Relaxed crystal structures

CsMgAlTe3 (C2/c), relaxed in r2SCAN+rVV10:
{"group": "C2/c", "cell": {"a": 12.188, "b": 12.188, "c": 24.336, "beta": 97.19}, "sites": [["Cs", "8f", 0.9201, 0.1889, 0.4256], ["Cs", "8f", 0.6674, 0.9363, 0.4251], ["Mg", "4e", 0, 0.0575, 0.25], ["Mg", "4e", 0, 0.5676, 0.25], ["Mg", "8f", 0.2449, 0.8125, 0.2498], ["Al", "8f", 0.0324, 0.8126, 0.3788], ["Al", "8f", 0.2817, 0.0623, 0.3769], ["Te", "8f", 0.8884, 0.9427, 0.3236], ["Te", "8f", 0.1487, 0.6824, 0.3235], ["Te", "8f", 0.1382, 0.1918, 0.3205], ["Te", "8f", 0.3969, 0.933, 0.3203], ["Te", "8f", 0.1743, 0.9381, 0.443], ["Te", "8f", 0.9225, 0.6865, 0.4427]]}

CsCaAlTe3 (Cmcm), relaxed in r2SCAN+rVV10:
{"group": "Cmcm", "cell": {"a": 4.4, "b": 16.896, "c": 12.045}, "sites": [["Cs", "4c", 0, 0.739, 0.25], ["Ca", "4a", 0, 0, 0], ["Al", "4c", 0, 0.4534, 0.25], ["Te", "8f", 0, 0.3743, 0.067], ["Te", "4c", 0, 0.0523, 0.25]]}

KBeAlTe3 (C2/c), relaxed in r2SCAN+rVV10:
{"group": "C2/c", "cell": {"a": 11.609, "b": 11.609, "c": 22.016, "beta": 97.57}, "sites": [["K", "8f", 0.9161, 0.1875, 0.4151], ["K", "8f", 0.6663, 0.9377, 0.4152], ["Be", "4e", 0, 0.0607, 0.25], ["Be", "4e", 0, 0.5642, 0.25], ["Be", "8f", 0.2483, 0.8125, 0.25], ["Al", "8f", 0.0324, 0.8125, 0.3796], ["Al", "8f", 0.2826, 0.0625, 0.3801], ["Te", "8f", 0.8842, 0.9442, 0.3137], ["Te", "8f", 0.1476, 0.6808, 0.3137], ["Te", "8f", 0.1346, 0.1938, 0.3137], ["Te", "8f", 0.3973, 0.9311, 0.3137], ["Te", "8f", 0.1758, 0.9373, 0.4538], ["Te", "8f", 0.9261, 0.6876, 0.4539]]}

CsBeAlTe3 (C2/c), relaxed in r2SCAN+rVV10:
{"group": "C2/c", "cell": {"a": 11.653, "b": 11.652, "c": 23.59, "beta": 97.1}, "sites": [["Cs", "8f", 0.9178, 0.1876, 0.421], ["Cs", "8f", 0.6676, 0.9376, 0.421], ["Be", "4e", 0, 0.0603, 0.25], ["Be", "4e", 0, 0.5647, 0.25], ["Be", "8f", 0.2478, 0.8125, 0.25], ["Al", "8f", 0.03, 0.8125, 0.3699], ["Al", "8f", 0.2801, 0.0625, 0.3703], ["Te", "8f", 0.883, 0.9443, 0.3092], ["Te", "8f", 0.1466, 0.6808, 0.3092], ["Te", "8f", 0.1334, 0.1939, 0.3089], ["Te", "8f", 0.3961, 0.9312, 0.3089], ["Te", "8f", 0.1724, 0.9375, 0.4399], ["Te", "8f", 0.9225, 0.6876, 0.4399]]}

NaBeAlTe3 (C2/c), relaxed in r2SCAN+rVV10:
{"group": "C2/c", "cell": {"a": 11.53, "b": 11.531, "c": 20.585, "beta": 98.06}, "sites": [["Na", "8f", 0.9139, 0.1871, 0.4062], ["Na", "8f", 0.6645, 0.9376, 0.4063], ["Be", "4e", 0, 0.0607, 0.25], ["Be", "4e", 0, 0.5641, 0.25], ["Be", "8f", 0.2483, 0.8124, 0.2501], ["Al", "8f", 0.0352, 0.8125, 0.3911], ["Al", "8f", 0.2854, 0.0625, 0.3917], ["Te", "8f", 0.8856, 0.9439, 0.3188], ["Te", "8f", 0.1486, 0.6809, 0.3189], ["Te", "8f", 0.136, 0.1937, 0.3188], ["Te", "8f", 0.3985, 0.9313, 0.3189], ["Te", "8f", 0.1798, 0.9374, 0.47], ["Te", "8f", 0.9301, 0.6877, 0.4702]]}

NaBeAlTe3 (Cc), relaxed in r2SCAN+rVV10:
{"group": "Cc", "cell": {"a": 13.277, "b": 7.744, "c": 6.884, "beta": 89.89}, "sites": [["Na", "4a", 0, 0.661, 0.27], ["Be", "4a", 0.8349, 0.1481, 0.3192], ["Al", "4a", 0.1707, 0.1618, 0.3101], ["Te", "4a", 0.2, 0.1584, 0.69], ["Te", "4a", 0.8121, 0.1359, 0.6713], ["Te", "4a", 0.9945, 0.2732, 0.2153]]}

MgZnBeTe3 (Cc), relaxed in r2SCAN+rVV10:
{"group": "Cc", "cell": {"a": 12.833, "b": 7.409, "c": 6.985, "beta": 90.04}, "sites": [["Mg", "4a", 0, 0.6709, 0.298], ["Be", "4a", 0.8344, 0.1574, 0.2986], ["Zn", "4a", 0.1751, 0.166, 0.3017], ["Te", "4a", 0.1854, 0.1701, 0.679], ["Te", "4a", 0.8286, 0.1433, 0.6528], ["Te", "4a", 0.9949, 0.3081, 0.195]]}

MgZnBeTe3 (P61), relaxed in r2SCAN+rVV10:
{"group": "P6_1", "cell": {"a": 7.416, "c": 20.89}, "sites": [["Mg", "6a", 0.3381, 0.0024, 0], ["Zn", "6a", -0.0074, 0.3391, 0.0103], ["Be", "6a", 0.6754, 0.6833, 0.0051], ["Te", "6a", 0.3129, 0.9683, 0.1314], ["Te", "6a", 0.9747, 0.3484, 0.1366], ["Te", "6a", 0.6944, 0.6906, 0.1246]]}

MgZnBeTe3 (Cc), relaxed in r2SCAN+rVV10:
{"group": "Cc", "cell": {"a": 7.374, "b": 12.942, "c": 7.308, "beta": 107.91}, "sites": [["Be", "4a", 0, 0.0795, 0], ["Mg", "4a", 0.0005, 0.4138, 0.0007], ["Zn", "4a", 0.0031, 0.7571, 0.0029], ["Te", "4a", 0.1049, 0.0735, 0.3572], ["Te", "4a", 0.1525, 0.4086, 0.3954], ["Te", "4a", 0.1284, 0.7679, 0.3818]]}

MgZnBeTe3 (Cc), relaxed in HSEsol:
{"group": "Cc", "cell": {"a": 12.778, "b": 7.381, "c": 6.943, "beta": 90.02}, "sites": [["Mg", "4a", 0, 0.6709, 0.298], ["Be", "4a", 0.8345, 0.157, 0.2993], ["Zn", "4a", 0.1752, 0.1661, 0.3019], ["Te", "4a", 0.1862, 0.1706, 0.6801], ["Te", "4a", 0.8287, 0.1422, 0.6527], ["Te", "4a", 0.9944, 0.3074, 0.1963]]}

MgZnBeTe3 (P1), relaxed in HSEsol:
{"group": "P1", "cell": {"a": 7.386, "b": 7.385, "c": 24.374, "alpha": 92.81, "beta": 84.4, "gamma": 119.99}, "sites": [["Mg", "1a", 0.6667, 0, 0], ["Be", "1a", 0.0145, 0.6671, 0.0049], ["Zn", "1a", 0.3471, 0.3532, 0.0046], ["Mg", "1a", 0.9632, 0.0009, 0.145], ["Be", "1a", 0.2937, 0.6797, 0.1464], ["Zn", "1a", 0.6261, 0.3418, 0.1469], ["Mg", "1a", 0.9163, 0.3393, 0.2893], ["Be", "1a", 0.2476, -0.0062, 0.2881], ["Zn", "1a", 0.5644, 0.6606, 0.2896], ["Mg", "1a", 0.866, -0.0007, 0.4315], ["Be", "1a", 0.2034, 0.6825, 0.4318], ["Zn", "1a", 0.5276, 0.33, 0.4325], ["Mg", "1a", 0.1432, 0.3424, 0.5736], ["Be", "1a", 0.4655, -0.0052, 0.5749], ["Zn", "1a", 0.8152, 0.6615, 0.5753], ["Mg", "1a", 0.7576, -0.0012, 0.717], ["Be", "1a", 0.1063, 0.6714, 0.7175], ["Zn", "1a", 0.4366, 0.3359, 0.7182], ["Mg", "1a", 0.0527, 0.0027, 0.8625], ["Be", "1a", 0.3733, 0.6692, 0.8589], ["Zn", "1a", 0.7256, 0.3541, 0.8608], ["Te", "1a", 0.6082, 0.9911, 0.1134], ["Te", "1a", 0.9902, 0.6545, 0.1066], ["Te", "1a", 0.3184, 0.3761, 0.1128], ["Te", "1a", 0.9357, 0.983, 0.259], ["Te", "1a", 0.2677, 0.695, 0.2472], ["Te", "1a", 0.5597, 0.3165, 0.255], ["Te", "1a", 0.8969, 0.3715, 0.4022], ["Te", "1a", 0.2268, 0.9876, 0.3903], ["Te", "1a", 0.5087, 0.6531, 0.3981], ["Te", "1a", 0.7865, 0.9837, 0.5454], ["Te", "1a", 0.1748, 0.7014, 0.5325], ["Te", "1a", 0.4971, 0.3147, 0.5408], ["Te", "1a", 0.1229, 0.3649, 0.6863], ["Te", "1a", 0.4118, 0.9858, 0.6772], ["Te", "1a", 0.7991, 0.6555, 0.6837], ["Te", "1a", 0.6958, 0.991, 0.8311], ["Te", "1a", 0.0826, 0.6659, 0.8183], ["Te", "1a", 0.4073, 0.3681, 0.8263], ["Te", "1a", 0.0355, 0.9888, 0.9758], ["Te", "1a", 0.3192, 0.6554, 0.9606], ["Te", "1a", 0.7055, 0.3749, 0.9693]]}

MgZnBeTe3 (P31), relaxed in r2SCAN+rVV10:
{"group": "P3_1", "cell": {"a": 7.414, "c": 31.378}, "sites": [["Mg", "3a", 0.7707, 0.885, 0], ["Be", "3a", 0.119, 0.5519, 0.0033], ["Zn", "3a", 0.4522, 0.2377, 0.0032], ["Mg", "3a", 0.1129, 0.8852, 0.1129], ["Be", "3a", 0.4438, 0.5625, 0.1133], ["Zn", "3a", 0.7771, 0.2266, 0.1139], ["Mg", "3a", 0.1122, 0.2244, 0.2259], ["Be", "3a", 0.4455, 0.8778, 0.2232], ["Zn", "3a", 0.7611, 0.5453, 0.2247], ["Te", "3a", 0.749, 0.876, 0.0879], ["Te", "3a", 0.1269, 0.5395, 0.0826], ["Te", "3a", 0.4576, 0.2581, 0.0871], ["Te", "3a", 0.1225, 0.8692, 0.2013], ["Te", "3a", 0.4495, 0.5764, 0.1918], ["Te", "3a", 0.7477, 0.2026, 0.1977], ["Te", "3a", 0.1254, 0.2563, 0.3137], ["Te", "3a", 0.4592, 0.8709, 0.3025], ["Te", "3a", 0.7418, 0.5398, 0.3089]]}
